Relaxed surfaces of La2Te3Ca2Li12 (P4/nmm)

Miller indices refer to the conventional cell with roughly a = 4.5 Å, c = 47.9 Å. A slab's termination, or an adsorbate's site, needn't be the most stable one. Unless it was free, the lattice is the bulk crystal's, which may come from another functional.

A (001) slab (4 Ca, 4 La, 24 Li and 6 Te atoms), relaxed in PBEsol with the first 30 atoms held:
38
Lattice="4.4797 0 0 0 4.4797 0 0 0 60.7643" pbc="T T F"
Li 1.12 1.12 12.711
Li 3.36 3.36 12.69
Li 3.36 1.12 14.746
Li 1.12 3.36 14.746
Li 1.12 1.12 16.802
Li 3.36 3.36 16.786
Li 3.36 1.12 18.828
Li 1.12 3.36 18.828
Li 1.12 1.12 20.875
Li 3.36 3.36 20.851
Li 3.36 1.12 22.898
Li 1.12 3.36 22.898
Li 1.12 1.12 24.94
Li 3.36 3.36 24.924
Li 3.36 1.12 26.98
Li 1.12 3.36 26.98
Li 1.12 1.12 29.036
Li 3.36 3.36 29.015
Li 3.36 1.12 31.059
Li 1.12 3.36 31.059
Li 1.12 1.12 32.931
Ca 3.36 3.36 33.906
Ca 1.12 1.12 36.851
Te 3.36 3.36 36.962
Te 1.12 1.12 39.965
La 3.36 3.36 40.182
La 1.12 1.12 43.199
Te 3.36 3.36 43.378
Te 1.12 1.12 46.417
La 3.36 3.36 46.597
Ca 1.12 1.12 7.944
Li 3.36 3.36 8.837
Li 3.36 1.12 10.68
Li 1.12 3.36 10.68
La 1.12 1.12 49.638
Te 3.36 3.36 49.79
Ca 3.36 3.36 52.814
Te 1.12 1.12 52.96
